Relaxed structures from a DFT study of an O vacancy holding one H in amorphous In-Ga-Sn oxide (In:Ga:Sn = 4:1:1)

They can include metastable forms and reference structures, such as a clean host or a free molecule. Learned potentials proposed many of the starting structures, and made any amorphous part.

A periodic cell (Ga10HIn40O94Sn10, charge +1), relaxed in r2SCAN:
155
Lattice="12.5766 0 0 0 12.5766 0 0 0 12.5766" pbc="T T T"
O 0.823 5.532 0.036
O 3.437 4.066 0.123
Sn 1.175 0.547 0.732
O 0.908 2.699 0.658
In 10.206 5.455 0.786
O 8.758 7.268 0.836
O 10.83 10.017 0.788
Ga 4.583 7.533 1.024
O 10.436 3.373 1.122
O 7.303 4.585 1.173
O 11.505 7.009 1.215
Ga 0.804 7.123 1.198
O 6.291 8.338 1.197
O 11.734 0.737 1.291
O 3.057 0.775 1.299
O 8.38 1.56 1.273
O 5.436 1.898 1.257
In 2.189 9.854 1.276
In 5.259 4.006 1.452
Sn 1.854 4.329 1.469
O 5.352 11.329 1.544
In 10.154 8.43 1.944
O 2.286 6.237 2.012
Sn 7.717 12.261 1.968
O 5.125 6.098 2.099
O 1.119 11.469 2.078
In 7.366 6.536 2.245
O 3.823 8.834 2.189
In 11.42 11.353 2.228
O 0.865 8.585 2.382
Ga 5.959 9.78 2.392
O 7.795 10.293 2.426
In 11.888 2.552 2.478
In 8.602 3.26 2.543
In 4.554 0.511 2.73
O 3.383 3.687 2.656
O 9.296 5.257 2.773
O 0.297 4.409 2.939
O 9.484 12.142 2.959
O 8.766 7.952 3.429
O 6.57 0.298 3.507
O 0.902 1.617 3.556
O 10.917 9.569 3.588
In 3.603 6.451 3.655
O 6.889 3.221 3.8
O 10.158 2.316 3.888
In 1.32 12.104 4.14
O 5.697 9.612 4.176
O 3.457 11.893 4.181
O 11.835 12.045 4.156
O 6.979 6.398 4.339
In 0.099 8.55 4.305
In 8.847 9.933 4.303
Ga 3.479 3.394 4.468
In 9.435 6.305 4.564
In 3.701 9.785 4.625
Sn 10.144 0.37 4.699
O 4.331 1.77 4.667
O 11.548 6.685 4.663
O 4.542 4.881 4.786
O 1.803 6.577 4.821
Sn 0.334 5.209 4.875
O 1.602 9.984 4.911
Sn 6.545 4.653 5.176
O 4.133 7.726 5.238
In 6.525 1.509 5.25
O 1.884 3.802 5.351
In 0.488 2.26 5.491
O 8.698 4.48 5.706
In 6.17 7.966 5.658
O 11.557 3.88 5.757
O 9.383 11.418 5.766
O 8.619 1.41 5.887
O 7.748 9.258 5.882
Ga 9.83 2.96 5.979
O 1.405 0.407 6.165
O 11.264 1.275 6.189
In 3.618 0.324 6.252
O 0.155 8.456 6.427
O 9.338 7.094 6.454
O 6.168 3.24 6.55
O 3.364 10.736 6.742
In 2.535 6.358 6.85
O 5.666 0.311 6.876
O 6.466 5.862 6.934
O 0.45 5.672 7.043
In 11.33 7.205 7.137
Sn 1.564 9.698 7.083
O 0.049 10.935 7.404
In 8.726 12.41 7.528
O 3.586 4.691 7.564
O 2.824 8.235 7.597
Sn 12.476 0.409 7.667
H 5.282 2.251 7.745
In 8.574 5.523 7.668
O 0.516 2.449 7.818
O 6.034 8.614 7.81
In 8.305 8.972 7.805
O 9.847 3.136 7.966
In 2.74 2.761 8.088
In 11.827 4.154 8.143
Sn 5.555 4.464 8.143
O 10.4 8.842 8.24
In 4.355 9.75 8.318
O 10.666 12.285 8.39
O 10.534 5.819 8.533
Ga 11.172 10.446 8.475
O 5.029 2.478 8.673
O 7.704 1.078 8.873
O 8.233 10.819 8.851
O 8.097 7.219 9.014
In 5.691 0.433 9.056
O 7.485 4.258 9.085
Ga 8.539 2.681 9.245
O 0.674 0.136 9.461
O 1.921 9.814 9.484
O 4.289 11.536 9.47
O 5.122 5.603 9.706
In 6.086 7.477 9.694
O 2.682 3.42 10.119
O 12.506 4.398 10.109
O 2.019 6.619 10.129
O 4.466 8.669 10.064
In 9.819 7.044 10.226
O 11.539 10.523 10.242
In 2.255 11.677 10.458
O 11.805 7.376 10.711
Ga 0.41 5.99 10.842
Ga 11.796 12.333 10.778
In 0.875 2.711 10.932
In 3.483 5.236 10.923
Sn 2.67 8.449 10.854
O 11.721 1.647 11.033
In 8.658 10.882 10.973
O 8.578 2.603 11.121
O 5.336 0.606 11.21
O 9.316 8.843 11.316
O 6.823 9.738 11.337
O 2.229 1.048 11.442
O 9.455 5.361 11.425
In 7.434 4.758 11.468
O 6.806 6.791 11.524
O 10.022 12.336 11.496
O 5.828 3.434 11.714
In 11.769 9.19 11.75
O 3.282 10.335 12.02
In 5.351 11.109 11.983
O 0.581 11.661 11.998
O 3.701 7.112 12.104
In 6.945 1.653 12.197
In 3.939 1.977 12.19
Ga 7.654 8.277 12.251
In 10.137 1.684 12.395
O 1.2 8.532 12.356
O 7.434 12.092 12.516

A periodic cell (Ga10HIn40O94Sn10, charge +1), relaxed in HSE06:
155
Lattice="12.5766 0 0 0 12.5766 0 0 0 12.5766" pbc="T T T"
O 3.451 4.076 0.138
O 0.822 5.535 0.057
Sn 1.192 0.563 0.725
O 0.949 2.707 0.654
In 10.182 5.457 0.8
O 8.698 7.285 0.836
O 10.854 10.019 0.762
O 10.447 3.382 1.12
Ga 4.54 7.584 1.117
O 7.246 4.621 1.181
O 11.462 7.02 1.192
Ga 0.774 7.112 1.208
O 6.263 8.365 1.227
O 3.065 0.773 1.31
O 11.764 0.757 1.275
O 8.372 1.621 1.259
O 5.424 1.921 1.254
In 2.143 9.868 1.269
In 5.235 4.024 1.475
Sn 1.858 4.337 1.483
O 5.411 11.347 1.596
In 10.099 8.457 1.891
Sn 7.754 12.32 1.985
O 5.095 6.126 2.146
O 2.246 6.234 2.067
O 1.104 11.485 2.062
O 3.74 8.882 2.246
In 11.407 11.38 2.194
In 7.34 6.543 2.269
O 0.812 8.588 2.351
Ga 6.088 9.82 2.412
O 7.892 10.347 2.449
In 11.881 2.548 2.478
In 8.596 3.263 2.558
In 4.567 0.524 2.739
O 3.382 3.709 2.676
O 9.261 5.25 2.757
O 0.312 4.377 2.938
O 9.534 12.264 2.9
O 8.771 7.932 3.417
O 6.592 0.34 3.502
O 10.857 9.589 3.534
O 0.864 1.611 3.574
In 3.586 6.402 3.712
O 6.906 3.231 3.821
O 10.167 2.329 3.896
O 11.83 12.006 4.144
In 1.312 12.123 4.106
In 12.573 8.546 4.221
O 5.759 9.639 4.172
O 3.444 11.885 4.153
In 8.855 9.887 4.34
O 6.971 6.405 4.361
Ga 3.481 3.377 4.489
In 9.467 6.29 4.538
O 11.578 6.634 4.513
In 3.722 9.771 4.459
Sn 10.162 0.374 4.689
O 4.328 1.752 4.659
O 4.555 4.853 4.806
O 1.594 9.949 4.781
Sn 0.334 5.187 4.858
O 1.835 6.499 4.911
Sn 6.556 4.66 5.187
O 4.143 7.783 5.17
In 6.533 1.516 5.264
O 1.871 3.779 5.348
In 0.487 2.249 5.514
O 8.698 4.479 5.706
In 6.148 7.993 5.669
O 9.335 11.438 5.719
O 11.571 3.871 5.755
O 8.637 1.412 5.885
O 7.802 9.168 5.915
Ga 9.832 2.962 5.974
O 1.401 0.377 6.146
O 11.281 1.241 6.185
In 3.618 0.283 6.251
O 0.037 8.489 6.308
O 9.429 7.034 6.423
O 6.17 3.245 6.544
O 3.345 10.684 6.677
Sn 1.549 9.664 6.832
O 5.654 0.325 6.859
In 2.461 6.288 6.947
O 6.46 5.854 6.953
O 0.386 5.684 7.078
In 11.338 7.207 7.199
O 0.15 10.895 7.46
In 8.775 12.421 7.526
O 3.576 4.661 7.587
In 8.574 5.544 7.649
O 2.689 8.217 7.568
Sn 12.514 0.383 7.664
H 5.292 2.23 7.752
O 0.499 2.43 7.821
O 5.969 8.649 7.793
In 8.285 9.028 7.858
O 9.857 3.119 7.962
In 2.759 2.695 8.112
Sn 5.555 4.439 8.137
In 11.807 4.133 8.168
O 10.399 8.859 8.231
In 4.22 9.721 8.343
O 10.711 12.231 8.336
Ga 11.248 10.416 8.489
O 10.508 5.807 8.571
O 5.07 2.467 8.681
O 7.706 1.077 8.836
O 8.234 10.858 8.871
In 5.7 0.407 9.04
O 8.1 7.249 8.98
O 7.491 4.27 9.062
Ga 8.522 2.688 9.228
O 4.238 11.574 9.381
O 0.674 0.119 9.469
In 6.069 7.441 9.611
O 2.003 9.788 9.615
O 5.114 5.577 9.697
O 2.687 3.42 10.13
O 12.527 4.402 10.113
O 4.483 8.628 10.062
O 2.047 6.615 10.188
In 9.791 7.025 10.247
O 11.544 10.52 10.265
In 2.276 11.674 10.465
O 11.787 7.356 10.718
Ga 11.823 12.335 10.798
In 3.496 5.23 10.938
Ga 0.421 5.994 10.856
Sn 2.719 8.445 10.928
In 0.893 2.723 10.95
In 8.682 10.889 10.995
O 11.753 1.65 11.058
O 8.577 2.588 11.1
O 5.35 0.575 11.214
O 9.291 8.833 11.302
O 2.253 1.05 11.447
O 6.845 9.805 11.403
In 7.4 4.778 11.484
O 9.412 5.365 11.458
O 6.808 6.811 11.453
O 10.035 12.357 11.481
O 5.838 3.422 11.695
In 11.794 9.168 11.74
O 0.612 11.678 12.005
O 3.336 10.34 12.085
In 5.375 11.135 12.066
In 6.946 1.665 12.193
In 3.951 1.972 12.202
O 3.717 7.125 12.171
Ga 7.616 8.28 12.227
In 10.14 1.713 12.372
O 1.201 8.524 12.37
O 7.465 12.137 12.559

A periodic cell (Ga10HIn40O94Sn10, charge +1), relaxed in r2SCAN:
155
Lattice="12.5766 0 0 0 12.5766 0 0 0 12.5766" pbc="T T T"
O 0.883 5.535 0.061
O 3.628 4.165 0.333
Sn 1.245 0.572 0.736
O 0.961 2.735 0.735
O 10.827 10.061 0.731
In 10.166 5.468 0.772
O 8.663 7.255 0.8
O 10.463 3.392 1.134
O 7.189 4.582 1.131
O 11.447 7.079 1.075
O 8.395 1.602 1.248
O 5.482 1.926 1.21
Ga 0.776 7.124 1.186
Ga 4.521 7.593 1.198
O 6.254 8.358 1.212
In 2.109 9.907 1.204
O 3.119 0.812 1.289
O 11.788 0.768 1.291
Sn 1.92 4.351 1.543
O 5.49 11.366 1.593
In 5.283 3.943 1.848
In 10.038 8.496 1.841
Sn 7.782 12.323 1.976
O 2.256 6.267 2.106
O 1.126 11.511 2.081
O 5.097 6.152 2.234
O 3.707 8.945 2.226
In 11.43 11.383 2.194
In 7.315 6.534 2.262
O 0.792 8.611 2.308
Ga 6.151 9.817 2.389
O 7.951 10.339 2.395
In 11.913 2.558 2.5
In 8.619 3.26 2.534
In 4.606 0.529 2.685
O 9.223 5.271 2.73
O 3.337 3.621 2.807
O 0.328 4.392 2.971
O 9.551 12.254 2.951
O 8.727 7.973 3.388
O 6.615 0.358 3.511
O 10.843 9.608 3.496
O 0.922 1.611 3.6
O 6.839 3.291 3.719
In 3.56 6.362 3.794
O 10.194 2.329 3.911
O 5.78 9.636 4.133
O 3.495 11.831 4.056
In 1.359 12.132 4.126
In 12.552 8.565 4.184
O 11.882 11.985 4.169
In 3.706 9.688 4.348
In 8.874 9.929 4.343
O 7.015 6.408 4.397
O 11.525 6.664 4.4
In 9.421 6.334 4.523
Ga 3.488 3.359 4.636
Sn 10.225 0.368 4.733
O 4.641 4.796 4.716
O 1.583 9.958 4.746
O 4.323 1.719 4.768
Sn 0.276 5.235 4.866
O 1.809 6.524 4.967
Sn 6.593 4.654 5.232
O 4.16 7.778 5.167
In 6.567 1.486 5.289
In 0.571 2.261 5.536
O 1.887 3.836 5.454
In 6.165 8.023 5.643
O 8.735 4.492 5.674
O 11.587 3.82 5.761
O 9.409 11.432 5.779
O 8.711 1.412 5.896
O 7.773 9.274 5.916
Ga 9.847 2.991 5.965
In 3.794 0.017 6.093
O 1.675 0.454 6.233
O 11.44 1.191 6.207
O 12.531 8.55 6.271
O 9.336 7.094 6.419
O 6.348 3.157 6.548
O 3.405 10.539 6.558
O 5.731 0.183 6.789
Sn 1.548 9.615 6.803
O 0.176 5.779 6.962
O 6.463 5.77 7.016
In 2.357 6.213 7.075
In 11.246 7.276 7.195
O 3.781 4.661 7.275
O 0.19 10.924 7.43
O 2.649 8.169 7.593
In 8.777 12.43 7.573
Sn 0.033 0.388 7.696
In 8.526 5.549 7.658
O 5.957 8.635 7.761
O 0.649 2.456 7.862
In 8.26 9.04 7.862
O 9.911 3.083 7.961
Sn 5.557 4.192 8.151
In 11.822 4.17 8.166
O 10.381 8.904 8.247
In 4.215 9.753 8.345
In 2.582 3.322 8.403
H 1.649 4.927 8.44
O 10.75 12.274 8.373
Ga 11.262 10.454 8.477
O 4.528 2.458 8.614
O 10.453 5.796 8.557
O 7.636 1.139 8.796
In 5.545 0.655 8.923
O 8.274 10.861 8.898
O 8.082 7.254 8.991
O 7.486 4.208 9.087
O 4.064 11.763 9.08
Ga 8.577 2.67 9.239
O 0.71 0.135 9.506
In 6.01 7.327 9.495
O 5.035 5.482 9.639
O 2.075 9.841 9.553
O 4.532 8.65 10.062
O 12.453 4.405 10.167
O 2.102 6.647 10.228
In 9.784 6.976 10.247
O 11.622 10.501 10.25
In 2.34 11.739 10.448
O 2.697 3.537 10.505
O 11.811 7.328 10.64
Ga 0.473 5.997 10.846
Ga 11.861 12.306 10.821
Sn 2.733 8.5 10.905
In 8.708 10.866 11.011
O 5.318 0.509 11.144
O 11.755 1.631 11.071
O 8.634 2.542 11.102
In 0.833 2.786 11.104
In 3.602 5.352 11.146
O 9.327 8.792 11.307
O 5.84 3.257 11.4
O 9.366 5.317 11.442
O 6.724 6.765 11.41
O 6.871 9.781 11.393
O 2.258 1.105 11.464
In 7.331 4.726 11.472
O 10.079 12.317 11.509
In 11.731 9.107 11.727
O 3.366 10.377 12.04
O 0.666 11.667 12.027
In 6.958 1.611 12.119
In 4.004 2.118 12.082
In 5.424 11.135 12.063
O 3.722 7.214 12.224
Ga 7.572 8.223 12.173
O 1.194 8.542 12.333
In 10.156 1.682 12.401
O 7.496 12.123 12.526

A periodic cell (Ga10HIn40O94Sn10, charge +1), relaxed in HSE06:
155
Lattice="12.5766 0 0 0 12.5766 0 0 0 12.5766" pbc="T T T"
O 0.888 5.535 0.069
O 3.614 4.167 0.315
Sn 1.252 0.575 0.73
O 0.977 2.738 0.733
O 10.863 10.026 0.74
In 10.141 5.454 0.781
O 8.652 7.279 0.808
O 10.468 3.387 1.134
O 7.161 4.627 1.134
O 11.435 7.031 1.115
O 5.466 1.943 1.214
Ga 0.764 7.112 1.198
Ga 4.519 7.609 1.216
O 6.251 8.372 1.238
In 2.091 9.9 1.202
O 3.11 0.818 1.301
O 11.81 0.769 1.284
O 8.392 1.632 1.254
Sn 1.918 4.354 1.543
O 5.483 11.373 1.6
In 5.271 3.966 1.808
In 10.057 8.473 1.844
Sn 7.796 12.351 1.991
O 2.238 6.255 2.128
O 1.12 11.506 2.063
O 5.084 6.166 2.246
O 3.68 8.955 2.221
In 11.423 11.389 2.178
In 7.31 6.547 2.273
O 0.779 8.6 2.309
Ga 6.164 9.841 2.401
O 7.95 10.379 2.445
In 11.915 2.551 2.495
In 8.625 3.254 2.558
In 4.606 0.534 2.682
O 9.206 5.261 2.728
O 3.35 3.655 2.795
O 9.574 12.297 2.921
O 0.345 4.362 2.984
O 8.744 7.96 3.388
O 6.617 0.384 3.502
O 10.83 9.607 3.489
O 0.901 1.595 3.605
O 6.862 3.299 3.737
In 3.558 6.335 3.807
O 10.206 2.323 3.907
O 3.476 11.823 4.04
O 5.767 9.653 4.138
In 1.344 12.129 4.104
In 12.525 8.558 4.169
O 11.874 11.97 4.151
In 3.696 9.684 4.318
O 7.006 6.414 4.404
O 11.54 6.636 4.374
In 8.88 9.908 4.354
In 9.434 6.321 4.514
Ga 3.492 3.347 4.614
Sn 10.234 0.37 4.722
O 4.32 1.706 4.728
O 4.639 4.784 4.737
O 1.578 9.948 4.721
Sn 0.278 5.215 4.868
O 1.823 6.47 4.994
O 4.159 7.788 5.129
Sn 6.593 4.66 5.232
In 6.564 1.497 5.289
O 1.898 3.799 5.448
In 0.571 2.249 5.535
In 6.149 8.045 5.635
O 8.734 4.49 5.68
O 9.383 11.449 5.749
O 11.597 3.799 5.751
O 8.725 1.414 5.889
O 7.794 9.233 5.92
Ga 9.847 2.994 5.971
In 3.782 0 6.051
O 1.675 0.441 6.22
O 11.461 1.159 6.2
O 12.521 8.54 6.243
O 9.367 7.06 6.403
O 6.324 3.164 6.534
O 3.386 10.537 6.564
Sn 1.541 9.604 6.75
O 5.687 0.212 6.774
O 0.146 5.768 6.959
O 6.47 5.756 7.023
In 2.328 6.21 7.092
In 11.245 7.275 7.201
O 3.775 4.694 7.325
O 0.22 10.906 7.439
O 2.608 8.172 7.576
In 8.808 12.434 7.569
Sn 0.057 0.374 7.685
In 8.528 5.556 7.652
O 5.938 8.644 7.75
O 0.66 2.449 7.859
In 8.258 9.056 7.87
O 9.924 3.077 7.962
Sn 5.559 4.196 8.148
In 11.819 4.168 8.177
O 10.386 8.918 8.214
O 10.774 12.261 8.349
In 2.58 3.332 8.402
H 1.625 4.939 8.44
In 4.18 9.746 8.356
Ga 11.284 10.449 8.475
O 4.534 2.473 8.621
O 10.443 5.801 8.57
O 7.63 1.134 8.754
In 5.534 0.663 8.909
O 8.297 10.869 8.895
O 8.083 7.268 8.973
O 7.49 4.2 9.069
O 4.096 11.744 9.12
Ga 8.567 2.663 9.229
O 0.719 0.124 9.495
In 6.008 7.319 9.466
O 2.106 9.835 9.595
O 5.069 5.465 9.668
O 4.524 8.613 10.041
O 12.458 4.404 10.17
O 11.641 10.499 10.246
O 2.096 6.658 10.259
In 9.76 6.965 10.259
O 2.682 3.55 10.491
In 2.348 11.738 10.452
O 11.779 7.308 10.685
Ga 11.876 12.306 10.821
Ga 0.467 5.997 10.86
Sn 2.753 8.501 10.935
In 8.706 10.876 11.011
O 11.777 1.624 11.092
O 8.644 2.495 11.083
In 0.84 2.792 11.115
In 3.591 5.358 11.134
O 5.336 0.528 11.154
O 9.314 8.8 11.29
O 5.859 3.271 11.438
O 6.742 6.802 11.381
O 6.877 9.824 11.434
O 2.275 1.111 11.467
In 7.295 4.766 11.482
O 9.327 5.322 11.463
O 10.092 12.307 11.51
In 11.74 9.11 11.711
O 0.687 11.684 12.018
In 6.966 1.626 12.134
In 4.01 2.113 12.097
O 3.379 10.372 12.058
In 5.422 11.166 12.082
O 3.734 7.213 12.237
Ga 7.571 8.245 12.176
O 1.191 8.541 12.338
In 10.159 1.683 12.39
O 7.506 12.151 12.561
